Relaxed structures from a DFT study of interstitial H at the As core of the 30° Shockley partial in GaAs (F-43m)

They can include metastable forms and reference structures, such as a clean host or a free molecule. Learned potentials proposed many of the starting structures, and made any amorphous part.

The defect in the dipole's cell (As288Ga288H, net moment 1 μB), relaxed in r2SCAN:
577
Lattice="21.4436 -19.6645 0.9696 20.3312 19.6645 -0.8532 0 0 16.0337" pbc="T T T"
As 12.492 9.407 -0.365
Ga 28.724 10.224 -0.287
As 17.199 6.131 -0.182
As 24.153 6.122 -0.152
Ga 26.459 6.936 -0.206
As 19.491 9.395 -0.164
As 26.428 9.388 -0.21
Ga 14.828 10.215 -0.235
Ga 21.807 10.208 -0.158
As 14.856 12.676 -0.208
Ga 24.117 13.478 -0.152
As 21.919 2.851 -0.067
Ga 17.27 3.68 -0.111
Ga 24.223 3.67 -0.096
Ga 19.52 6.941 -0.149
As 21.808 12.662 -0.124
Ga 17.188 13.487 -0.134
As 24.141 15.933 -0.078
As 17.253 15.943 -0.049
Ga 19.583 16.777 -0.022
As 19.729 -0.417 0.074
Ga 15.219 0.409 0.075
Ga 22.03 0.399 0.05
As 17.564 -3.688 0.22
Ga 26.862 -2.856 0.236
As 12.973 -0.465 0.162
Ga 12.993 -2.925 0.297
As 31.644 -3.584 0.393
Ga 10.73 -6.303 0.473
Ga 31.623 -6.066 0.491
As 10.758 -3.892 0.481
As 8.393 -7.006 0.596
Ga 6.104 -2.899 0.72
H 10.603 3.055 0.761
Ga 34 -2.807 0.859
As 6.147 -0.424 0.859
Ga 3.905 0.442 0.961
As 41.225 -0.424 1.094
Ga 38.935 0.41 1.156
As 4.206 2.886 1.19
Ga 6.563 3.695 1.234
As 34.162 -0.366 1.276
As 6.626 6.149 1.346
Ga 34.488 3.746 1.503
As 34.526 6.188 1.534
Ga 8.971 6.931 1.528
Ga 11.326 10.253 1.613
As 32.189 2.995 1.673
As 13.69 6.13 1.717
Ga 29.909 6.995 1.67
As 29.892 9.435 1.693
As 9.596 -0.612 1.785
Ga 27.682 3.678 1.849
As 27.623 6.134 1.789
Ga 16.02 6.948 1.805
As 16.004 9.403 1.784
As 22.964 9.39 1.842
Ga 18.329 10.214 1.838
Ga 25.273 10.202 1.803
As 25.265 12.654 1.834
As 18.443 2.857 1.923
As 25.385 2.856 1.912
Ga 13.887 3.686 1.871
Ga 20.753 3.671 1.925
As 20.683 6.123 1.863
Ga 22.995 6.937 1.853
As 18.342 12.67 1.873
Ga 20.662 13.488 1.891
As 30.043 -0.408 1.954
Ga 25.522 0.403 2.01
As 20.712 15.943 1.974
Ga 23.027 16.775 1.955
As 16.288 -0.422 2.13
As 23.222 -0.42 2.052
Ga 18.584 0.408 2.081
As 11.697 2.66 2.082
As 18.726 -16.79 2.204
Ga 21.035 -15.958 2.168
As 21.103 -13.503 2.244
Ga 23.422 -12.683 2.25
As 21.045 -3.686 2.195
Ga 16.413 -2.875 2.228
Ga 23.357 -2.87 2.193
Ga 11.838 0.256 2.185
Ga 16.497 -12.672 2.309
As 16.503 -10.223 2.335
As 23.448 -10.227 2.282
Ga 18.81 -9.407 2.288
Ga 25.771 -9.411 2.323
As 18.79 -6.955 2.276
As 25.766 -6.955 2.302
Ga 21.102 -6.139 2.257
As 14.121 -3.713 2.321
As 28.052 -3.676 2.283
Ga 30.373 -2.821 2.319
Ga 14.159 -6.165 2.357
Ga 28.091 -6.131 2.373
Ga 9.561 -3.006 2.415
Ga 32.17 0.654 2.374
As 30.446 -10.256 2.474
Ga 11.876 -9.442 2.467
As 11.863 -6.999 2.498
As 32.793 -6.935 2.532
Ga 7.237 -6.201 2.616
As 7.256 -3.756 2.67
Ga 7.499 0.42 2.748
Ga 35.135 -6.151 2.754
As 35.191 -3.693 2.84
Ga 37.546 -2.891 2.934
As 2.834 -0.425 2.97
Ga 0.549 0.42 3.03
As 37.789 -0.438 3.142
Ga 35.507 0.365 3.241
As 7.817 2.836 3.218
As 35.614 2.855 3.457
As 10.169 6.063 3.57
Ga 33.378 6.988 3.559
As 12.495 9.403 3.645
Ga 10.181 3.58 3.711
Ga 31.083 3.846 3.687
As 31.05 6.261 3.678
Ga 12.497 6.927 3.698
Ga 28.737 10.221 3.719
As 28.841 2.861 3.841
As 17.198 6.125 3.828
Ga 26.466 6.947 3.799
As 19.494 9.396 3.844
As 26.433 9.398 3.797
Ga 14.828 10.219 3.775
As 14.847 12.682 3.804
As 15.008 2.847 3.914
As 21.924 2.854 3.94
Ga 17.314 3.671 3.937
Ga 24.225 3.671 3.911
As 24.161 6.125 3.855
Ga 19.517 6.942 3.86
Ga 21.811 10.212 3.85
As 21.82 12.668 3.883
Ga 17.18 13.487 3.88
Ga 24.133 13.488 3.856
As 24.185 15.947 3.927
Ga 22.067 0.403 4.048
Ga 28.914 0.38 3.979
As 17.234 15.943 3.971
Ga 19.562 16.774 3.991
As 19.773 -0.419 4.074
As 26.629 -0.421 4.058
Ga 15.09 0.395 4.118
As 22.178 -16.783 4.165
Ga 17.575 -15.965 4.226
Ga 24.504 -15.952 4.171
As 17.582 -3.694 4.228
As 24.531 -3.69 4.22
Ga 19.883 -2.87 4.191
As 17.637 -13.507 4.295
As 24.58 -13.497 4.256
Ga 19.946 -12.684 4.257
Ga 26.912 -12.682 4.316
As 19.964 -10.227 4.289
As 26.948 -10.221 4.34
Ga 22.279 -9.41 4.283
As 15.33 -6.969 4.347
As 22.265 -6.956 4.27
Ga 17.632 -6.146 4.284
Ga 24.585 -6.143 4.291
Ga 12.967 -2.944 4.349
Ga 26.849 -2.864 4.252
As 12.792 -0.514 4.289
As 13.049 -10.241 4.438
Ga 15.35 -9.416 4.351
Ga 29.282 -9.403 4.45
As 29.297 -6.931 4.403
As 31.66 -3.583 4.397
Ga 10.672 -6.147 4.492
Ga 31.629 -6.066 4.496
As 10.643 -3.669 4.508
As 8.385 -6.996 4.605
Ga 6.174 -2.901 4.721
As 6.42 -0.436 4.815
Ga 34.04 -2.846 4.851
Ga 4.092 0.418 4.93
Ga 32.256 0.649 4.858
As 41.152 -0.426 5.122
Ga 38.864 0.413 5.198
As 4.254 2.875 5.182
Ga 6.605 3.679 5.226
As 34.379 -0.433 5.271
As 6.647 6.141 5.345
Ga 34.507 3.752 5.48
As 34.533 6.192 5.542
Ga 8.989 6.929 5.535
As 32.226 2.974 5.636
Ga 11.328 10.256 5.619
As 13.682 6.111 5.735
Ga 29.903 7.003 5.709
As 29.89 9.44 5.714
As 11.403 2.775 5.778
Ga 13.742 3.649 5.844
Ga 27.673 3.683 5.828
As 27.618 6.138 5.798
Ga 16.015 6.935 5.815
As 15.999 9.394 5.79
Ga 18.327 10.208 5.845
Ga 25.272 10.197 5.813
As 25.259 12.647 5.848
As 30.245 -0.351 5.947
As 25.378 2.857 5.922
Ga 20.777 3.673 5.945
As 20.687 6.124 5.871
Ga 22.998 6.936 5.859
As 22.963 9.388 5.85
As 18.344 12.664 5.877
Ga 20.664 13.486 5.894
Ga 23.034 16.781 5.947
Ga 25.485 0.404 6.049
As 18.477 2.853 5.952
As 20.719 15.942 5.97
As 16.324 -0.43 6.091
As 23.196 -0.422 6.08
Ga 18.613 0.403 6.061
As 18.711 -16.788 6.215
Ga 21.026 -15.956 6.178
As 21.042 -3.687 6.21
Ga 16.424 -2.883 6.228
Ga 23.352 -2.871 6.205
As 21.098 -13.5 6.253
Ga 16.501 -12.668 6.314
Ga 23.417 -12.675 6.259
As 16.503 -10.219 6.348
As 23.448 -10.219 6.29
Ga 18.81 -9.405 6.3
Ga 25.774 -9.404 6.332
As 18.788 -6.953 6.291
As 25.774 -6.945 6.309
Ga 21.099 -6.139 6.269
As 14.142 -3.744 6.326
As 28.075 -3.657 6.286
Ga 30.402 -2.783 6.316
Ga 11.636 0.368 6.31
Ga 11.877 -9.447 6.443
As 11.867 -7.007 6.442
Ga 14.171 -6.188 6.365
Ga 28.103 -6.118 6.378
As 30.451 -10.259 6.477
As 32.79 -6.933 6.542
Ga 7.23 -6.214 6.634
Ga 9.528 -3.013 6.633
As 7.228 -3.774 6.715
Ga 35.13 -6.148 6.774
As 35.175 -3.69 6.876
As 2.87 -0.416 6.905
Ga 7.355 0.439 6.944
Ga 37.525 -2.879 6.954
Ga 0.58 0.421 6.983
As 37.704 -0.42 7.197
As 9.518 -0.619 7.268
Ga 35.409 0.443 7.331
As 7.759 2.86 7.264
As 35.593 2.9 7.475
As 10.152 6.084 7.591
Ga 33.371 6.992 7.566
Ga 10.149 3.603 7.664
Ga 31.086 3.728 7.674
As 31.07 6.18 7.677
Ga 12.487 6.934 7.705
As 12.494 9.407 7.652
Ga 28.725 10.223 7.73
As 28.815 2.885 7.839
As 17.2 6.132 7.837
Ga 26.46 6.936 7.812
As 26.428 9.388 7.807
Ga 14.83 10.214 7.782
As 14.856 12.675 7.809
Ga 29.002 0.441 7.912
As 14.96 2.85 7.879
Ga 17.273 3.681 7.916
Ga 24.23 3.671 7.927
As 24.155 6.123 7.866
Ga 19.52 6.941 7.868
As 19.491 9.394 7.853
Ga 21.807 10.207 7.859
As 21.807 12.662 7.893
Ga 17.188 13.487 7.882
Ga 24.116 13.477 7.865
As 24.139 15.931 7.937
As 26.702 -0.407 8.033
As 21.93 2.85 7.961
As 17.251 15.942 7.967
Ga 19.581 16.776 7.992
As 19.736 -0.419 8.1
Ga 15.223 0.41 8.092
Ga 22.035 0.398 8.072
As 22.19 -16.783 8.159
Ga 17.569 -15.96 8.238
Ga 24.52 -15.953 8.161
As 17.57 -3.69 8.245
As 24.542 -3.681 8.225
Ga 19.873 -2.87 8.205
Ga 26.861 -2.853 8.25
As 12.978 -0.463 8.196
As 17.635 -13.503 8.305
As 24.584 -13.498 8.253
Ga 19.944 -12.681 8.266
Ga 26.918 -12.691 8.314
As 19.966 -10.225 8.297
As 26.948 -10.227 8.344
Ga 22.281 -9.405 8.291
As 22.271 -6.952 8.276
Ga 17.623 -6.144 8.297
Ga 24.59 -6.135 8.295
Ga 12.993 -2.925 8.326
As 13.029 -10.223 8.448
Ga 15.34 -9.421 8.367
As 15.32 -6.973 8.37
As 29.293 -6.933 8.409
As 31.643 -3.584 8.408
Ga 29.282 -9.407 8.452
Ga 10.732 -6.308 8.492
Ga 31.622 -6.066 8.506
As 10.76 -3.898 8.504
As 8.394 -7.008 8.613
Ga 6.101 -2.9 8.734
Ga 34 -2.808 8.875
As 6.138 -0.425 8.869
Ga 3.899 0.445 8.973
As 41.221 -0.425 9.106
Ga 38.932 0.41 9.17
As 4.209 2.888 9.201
As 34.163 -0.366 9.293
Ga 6.571 3.694 9.253
As 6.63 6.152 9.365
Ga 34.487 3.746 9.519
As 34.526 6.188 9.551
Ga 8.975 6.94 9.552
Ga 11.325 10.258 9.627
As 11.428 2.806 9.713
As 32.189 2.995 9.69
As 13.688 6.13 9.737
Ga 29.91 6.996 9.688
As 29.893 9.435 9.711
As 9.58 -0.621 9.793
Ga 13.744 3.674 9.835
As 27.624 6.135 9.807
Ga 16.018 6.945 9.824
As 16.001 9.401 9.801
Ga 25.272 10.201 9.82
As 18.438 2.856 9.945
As 25.391 2.856 9.933
Ga 20.751 3.671 9.947
Ga 27.686 3.679 9.869
As 20.683 6.123 9.881
Ga 22.995 6.936 9.871
As 22.963 9.389 9.859
Ga 18.327 10.212 9.854
As 18.34 12.668 9.889
As 25.264 12.653 9.85
Ga 20.66 13.486 9.908
As 30.044 -0.407 9.97
Ga 25.526 0.403 10.029
As 20.708 15.942 9.989
Ga 23.023 16.773 9.969
As 23.226 -0.42 10.072
Ga 11.764 0.394 10.123
Ga 18.581 0.407 10.1
As 18.718 -16.791 10.213
Ga 21.024 -15.956 10.171
As 21.049 -3.687 10.215
Ga 16.412 -2.869 10.248
Ga 23.36 -2.871 10.212
As 16.283 -0.416 10.152
As 21.1 -13.502 10.256
Ga 16.498 -12.675 10.327
Ga 23.417 -12.678 10.26
As 23.445 -10.223 10.294
Ga 18.811 -9.408 10.306
Ga 25.767 -9.405 10.333
As 18.793 -6.956 10.296
As 25.765 -6.95 10.314
Ga 21.104 -6.139 10.275
As 14.12 -3.705 10.346
As 28.051 -3.671 10.296
Ga 30.374 -2.819 10.334
As 16.505 -10.227 10.355
Ga 14.158 -6.16 10.38
Ga 28.089 -6.124 10.382
Ga 9.557 -3.01 10.433
Ga 32.171 0.655 10.392
As 30.444 -10.249 10.487
Ga 11.877 -9.442 10.486
As 11.863 -6.998 10.519
As 32.793 -6.931 10.547
Ga 7.235 -6.202 10.631
As 7.252 -3.758 10.685
Ga 35.136 -6.149 10.771
Ga 7.485 0.42 10.756
As 35.191 -3.692 10.857
Ga 37.547 -2.89 10.951
As 2.827 -0.427 10.979
Ga 0.543 0.419 11.042
As 37.791 -0.437 11.159
As 7.776 2.838 11.247
Ga 35.508 0.365 11.257
As 35.615 2.854 11.473
Ga 10.157 3.594 11.614
As 10.152 6.083 11.589
Ga 33.379 6.988 11.577
Ga 31.086 3.847 11.706
As 31.051 6.261 11.696
Ga 12.483 6.936 11.707
As 12.492 9.41 11.66
Ga 28.738 10.224 11.736
As 17.191 6.125 11.845
Ga 26.467 6.948 11.817
As 26.434 9.4 11.814
Ga 14.826 10.221 11.791
As 14.847 12.683 11.82
As 14.923 2.856 11.889
As 28.845 2.861 11.86
Ga 17.253 3.671 11.927
Ga 24.225 3.671 11.929
As 24.162 6.125 11.872
Ga 19.514 6.938 11.877
As 19.491 9.393 11.861
Ga 21.808 10.209 11.867
As 21.817 12.666 11.9
Ga 17.18 13.488 11.896
Ga 24.13 13.486 11.872
As 24.179 15.945 11.942
Ga 28.917 0.38 11.997
As 21.924 2.853 11.957
As 17.235 15.944 11.988
Ga 19.562 16.774 12.008
As 19.772 -0.419 12.092
As 26.631 -0.421 12.076
Ga 15.056 0.411 12.124
Ga 22.066 0.402 12.066
As 22.153 -16.783 12.167
Ga 17.575 -15.967 12.242
Ga 24.467 -15.945 12.16
As 17.582 -3.692 12.245
As 24.534 -3.691 12.238
Ga 19.883 -2.87 12.209
As 17.638 -13.509 12.312
As 24.57 -13.491 12.264
Ga 19.947 -12.685 12.273
Ga 26.899 -12.667 12.32
As 19.965 -10.229 12.306
As 26.942 -10.208 12.348
Ga 22.281 -9.41 12.3
As 22.267 -6.956 12.287
Ga 17.634 -6.144 12.301
Ga 24.587 -6.143 12.307
Ga 12.941 -2.879 12.337
Ga 26.851 -2.864 12.269
As 12.73 -0.427 12.251
Ga 15.351 -9.416 12.369
As 15.331 -6.968 12.364
As 29.293 -6.912 12.411
As 31.661 -3.579 12.413
As 13.051 -10.241 12.456
Ga 29.272 -9.378 12.45
Ga 10.672 -6.139 12.51
Ga 31.63 -6.061 12.511
As 10.637 -3.658 12.527
As 8.385 -6.991 12.621
Ga 6.166 -2.906 12.734
As 6.406 -0.443 12.822
Ga 34.042 -2.844 12.868
Ga 4.079 0.415 12.94
Ga 32.258 0.65 12.875
As 41.153 -0.426 13.14
Ga 38.865 0.413 13.215
As 4.177 2.876 13.17
Ga 6.492 3.7 13.189
As 34.382 -0.431 13.289
As 6.625 6.158 13.345
Ga 34.511 3.751 13.499
Ga 8.957 6.991 13.519
As 34.535 6.192 13.559
Ga 11.326 10.263 13.634
As 11.359 2.805 13.706
As 32.229 2.974 13.654
As 13.678 6.121 13.742
Ga 29.904 7.005 13.726
As 29.89 9.442 13.731
Ga 13.701 3.663 13.85
Ga 27.673 3.683 13.845
As 27.618 6.139 13.815
Ga 16.013 6.938 13.832
As 15.998 9.396 13.806
Ga 25.272 10.199 13.83
As 18.447 2.855 13.943
As 25.379 2.856 13.939
Ga 20.756 3.671 13.95
As 20.684 6.123 13.887
Ga 22.997 6.935 13.875
As 22.962 9.388 13.867
Ga 18.326 10.208 13.862
As 25.26 12.649 13.865
As 18.344 12.664 13.894
Ga 20.664 13.486 13.912
As 30.247 -0.35 13.965
As 20.719 15.942 13.988
Ga 23.034 16.781 13.965
As 16.305 -0.422 14.094
As 23.196 -0.423 14.097
Ga 18.597 0.406 14.069
Ga 25.486 0.403 14.066
As 18.71 -16.789 14.233
Ga 21.023 -15.956 14.194
As 21.043 -3.688 14.227
Ga 16.414 -2.875 14.237
Ga 23.353 -2.873 14.223
As 21.097 -13.501 14.27
Ga 16.504 -12.669 14.332
Ga 23.415 -12.675 14.274
As 23.448 -10.22 14.307
Ga 18.812 -9.406 14.317
Ga 25.773 -9.401 14.348
As 18.79 -6.954 14.308
As 25.775 -6.944 14.326
Ga 21.101 -6.14 14.286
As 14.124 -3.716 14.313
As 28.076 -3.655 14.305
Ga 30.403 -2.783 14.334
Ga 11.612 0.412 14.322
As 16.505 -10.22 14.365
Ga 14.164 -6.167 14.369
Ga 28.103 -6.115 14.395
As 30.435 -10.214 14.475
Ga 11.877 -9.444 14.459
As 11.866 -7.003 14.458
As 32.79 -6.927 14.558
Ga 7.23 -6.209 14.651
As 7.227 -3.767 14.73
Ga 9.524 -2.993 14.651
Ga 35.131 -6.145 14.791
As 35.176 -3.687 14.893
As 2.873 -0.416 14.925
Ga 7.335 0.43 14.945
Ga 37.527 -2.878 14.972
Ga 0.581 0.42 15.003
As 37.707 -0.419 15.216
As 7.601 2.869 15.192
As 9.514 -0.595 15.294
Ga 35.412 0.443 15.349
Ga 9.895 3.727 15.4
As 35.598 2.9 15.495
As 10.116 6.16 15.548
Ga 33.372 6.993 15.582
Ga 31.087 3.728 15.69
As 31.07 6.18 15.693
Ga 12.479 6.932 15.705
Ga 29.002 0.441 15.929
As 14.956 2.849 15.88
As 28.815 2.885 15.856
As 26.702 -0.408 16.052
As 22.182 -16.784 16.18
Ga 24.506 -15.953 16.183
As 24.543 -3.683 16.244
Ga 19.868 -2.868 16.218
Ga 17.576 -15.96 16.26
As 17.637 -13.503 16.324
As 24.58 -13.498 16.271
Ga 19.947 -12.683 16.286
Ga 26.912 -12.688 16.326
As 19.969 -10.227 16.315
Ga 22.284 -9.408 16.31
As 22.272 -6.954 16.295
Ga 17.621 -6.142 16.31
Ga 24.592 -6.137 16.315
As 26.947 -10.225 16.362
Ga 15.339 -9.416 16.378
As 15.315 -6.965 16.374
As 29.292 -6.93 16.43
As 13.029 -10.222 16.464
Ga 29.279 -9.403 16.474
